Relaxed crystal structures

Ti8O15 (C2/m), relaxed in r2SCAN:
{"group": "C2/m", "cell": {"a": 10.086, "b": 3.766, "c": 13.997, "beta": 104.27}, "sites": [["Ti", "4i", 0.1971, 0, 0.0729], ["Ti", "4i", 0.9546, 0, 0.1399], ["Ti", "4i", 0.1538, 0, 0.3378], ["Ti", "4i", 0.8948, 0, 0.4008], ["O", "2a", 0, 0, 0], ["O", "4i", 0.7376, 0, 0.0638], ["O", "4i", 0.4082, 0, 0.1291], ["O", "4i", 0.1505, 0, 0.1951], ["O", "4i", 0.9565, 0, 0.281], ["O", "4i", 0.6936, 0, 0.3445], ["O", "4i", 0.3553, 0, 0.3932], ["O", "4i", 0.0932, 0, 0.4565]]}

Ti10O19 (C2/m), relaxed in r2SCAN:
{"group": "C2/m", "cell": {"a": 10.123, "b": 3.769, "c": 17.762, "beta": 105.8}, "sites": [["Ti", "4i", 0.1998, 0, 0.0578], ["Ti", "4i", 0.9596, 0, 0.1109], ["Ti", "4i", 0.1667, 0, 0.2678], ["Ti", "4i", 0.9096, 0, 0.3181], ["Ti", "4i", 0.1288, 0, 0.4746], ["O", "2a", 0, 0, 0], ["O", "4i", 0.7401, 0, 0.0507], ["O", "4i", 0.4124, 0, 0.1023], ["O", "4i", 0.157, 0, 0.1545], ["O", "4i", 0.9677, 0, 0.2229], ["O", "4i", 0.7072, 0, 0.2733], ["O", "4i", 0.3698, 0, 0.3114], ["O", "4i", 0.1104, 0, 0.3618], ["O", "4i", 0.9285, 0, 0.4308], ["O", "4i", 0.6689, 0, 0.4816]]}

Ti10O19 (C2/m), relaxed in PBEsol:
{"group": "C2/m", "cell": {"a": 10.059, "b": 3.768, "c": 17.715, "beta": 105.94}, "sites": [["Ti", "4i", 0.2006, 0, 0.0573], ["Ti", "4i", 0.9593, 0, 0.1115], ["Ti", "4i", 0.1671, 0, 0.2676], ["Ti", "4i", 0.9096, 0, 0.3183], ["Ti", "4i", 0.1291, 0, 0.4745], ["O", "2a", 0, 0, 0], ["O", "4i", 0.7409, 0, 0.051], ["O", "4i", 0.4125, 0, 0.1018], ["O", "4i", 0.1579, 0, 0.1539], ["O", "4i", 0.9665, 0, 0.222], ["O", "4i", 0.7064, 0, 0.2726], ["O", "4i", 0.3706, 0, 0.311], ["O", "4i", 0.1113, 0, 0.3617], ["O", "4i", 0.9276, 0, 0.4305], ["O", "4i", 0.6681, 0, 0.4815]]}

Ti7O13 (C2/m), relaxed in r2SCAN:
{"group": "C2/m", "cell": {"a": 9.71, "b": 3.914, "c": 12.012, "beta": 102.64}, "sites": [["Ti", "2a", 0, 0, 0], ["Ti", "4i", 0.3306, 0, 0.0925], ["Ti", "4i", 0.2273, 0, 0.3053], ["Ti", "4i", 0.5511, 0, 0.3935], ["O", "2b", 0, 0.5, 0], ["O", "4i", 0.8241, 0, 0.0653], ["O", "4i", 0.1488, 0, 0.1432], ["O", "4i", 0.4072, 0, 0.2434], ["O", "4i", 0.7068, 0, 0.318], ["O", "4i", 0.0716, 0, 0.377], ["O", "4i", 0.374, 0, 0.4477]]}

Ti6O11 (C2/m), relaxed in r2SCAN:
{"group": "C2/m", "cell": {"a": 10.022, "b": 3.762, "c": 10.244, "beta": 101.61}, "sites": [["Ti", "4i", 0.1926, 0, 0.099], ["Ti", "4i", 0.9458, 0, 0.1894], ["Ti", "4i", 0.1311, 0, 0.4577], ["O", "2a", 0, 0, 0], ["O", "4i", 0.7334, 0, 0.0861], ["O", "4i", 0.4007, 0, 0.175], ["O", "4i", 0.1391, 0, 0.2648], ["O", "4i", 0.9368, 0, 0.38], ["O", "4i", 0.6698, 0, 0.4655]]}

Ti7O13 (C2/m), relaxed in r2SCAN:
{"group": "C2/m", "cell": {"a": 10.056, "b": 3.764, "c": 24.245, "beta": 103.12}, "sites": [["Ti", "4i", 0.8178, 0, 0.17], ["Ti", "4i", 0.0621, 0, 0.1322], ["Ti", "4i", 0.87, 0, 0.0176], ["Ti", "4i", 0.2084, 0, 0.2541], ["Ti", "4i", 0.964, 0, 0.293], ["Ti", "4i", 0.1581, 0, 0.4065], ["Ti", "4i", 0.8974, 0, 0.4432], ["O", "4i", 0.0128, 0, 0.2123], ["O", "4i", 0.2775, 0, 0.1757], ["O", "4i", 0.6082, 0, 0.138], ["O", "4i", 0.8674, 0, 0.0998], ["O", "4i", 0.066, 0, 0.0509], ["O", "4i", 0.3308, 0, 0.0145], ["O", "4i", 0.7492, 0, 0.2489], ["O", "4i", 0.4181, 0, 0.2867], ["O", "4i", 0.159, 0, 0.3245], ["O", "4i", 0.962, 0, 0.374], ["O", "4i", 0.6976, 0, 0.4103], ["O", "4i", 0.3583, 0, 0.4388], ["O", "4i", 0.0946, 0, 0.475]]}

Ti10O19 (P-1), relaxed in r2SCAN:
{"group": "P-1", "cell": {"a": 5.516, "b": 7.126, "c": 16.401, "alpha": 88.23, "beta": 94.99, "gamma": 108.46}, "sites": [["Ti", "2i", 0.7209, 0.7011, 0.0365], ["Ti", "2i", 0.7108, 0.1998, 0.0407], ["Ti", "2i", 0.3121, 0.4533, 0.1437], ["Ti", "2i", 0.3221, 0.951, 0.1417], ["Ti", "2i", 0.937, 0.1694, 0.2465], ["Ti", "2i", 0.9419, 0.6756, 0.2452], ["Ti", "2i", 0.5556, 0.899, 0.3475], ["Ti", "2i", 0.5671, 0.4009, 0.3467], ["Ti", "2i", 0.1841, 0.6311, 0.4493], ["Ti", "2i", 0.1889, 0.1359, 0.4501], ["O", "2i", 0.9505, 0.2789, 0.127], ["O", "2i", 0.9214, 0.0721, 0.3528], ["O", "2i", 0.0624, 0.8342, 0.0392], ["O", "2i", 0.8314, 0.3971, 0.2736], ["O", "2i", 0.0394, 0.9487, 0.2045], ["O", "2i", 0.671, 0.6808, 0.3091], ["O", "2i", 0.213, 0.6658, 0.1725], ["O", "2i", 0.6753, 0.5945, 0.1412], ["O", "2i", 0.2012, 0.7368, 0.3343], ["O", "2i", 0.3013, 0.5429, 0.0192], ["O", "2i", 0.578, 0.0118, 0.2295], ["O", "2i", 0.2998, 0.3359, 0.2467], ["O", "2i", 0.5704, 0.9115, 0.0627], ["O", "2i", 0.3868, 0.2165, 0.0839], ["O", "2i", 0.4502, 0.1257, 0.3766], ["O", "2i", 0.299, 0.4116, 0.4142], ["O", "2i", 0.8246, 0.4647, 0.438], ["O", "2i", 0.5502, 0.8054, 0.4568], ["O", "2i", 0.0754, 0.8572, 0.4807]]}

Ti10O19 (C2/m), relaxed in r2SCAN:
{"group": "C2/m", "cell": {"a": 14.615, "b": 3.852, "c": 12.123, "beta": 106.67}, "sites": [["Ti", "4i", 0.6956, 0, 0.064], ["Ti", "4i", 0.9246, 0, 0.0956], ["Ti", "4i", 0.5445, 0, 0.272], ["Ti", "4i", 0.7626, 0, 0.3129], ["Ti", "4i", 0.3912, 0, 0.4728], ["O", "2a", 0, 0, 0], ["O", "4i", 0.201, 0, 0.0312], ["O", "4i", 0.4167, 0, 0.1034], ["O", "4i", 0.638, 0, 0.1791], ["O", "4i", 0.8112, 0, 0.1873], ["O", "4i", 0.0203, 0, 0.2428], ["O", "4i", 0.278, 0, 0.342], ["O", "4i", 0.4878, 0, 0.3938], ["O", "4i", 0.6566, 0, 0.3912], ["O", "4i", 0.8704, 0, 0.4506]]}
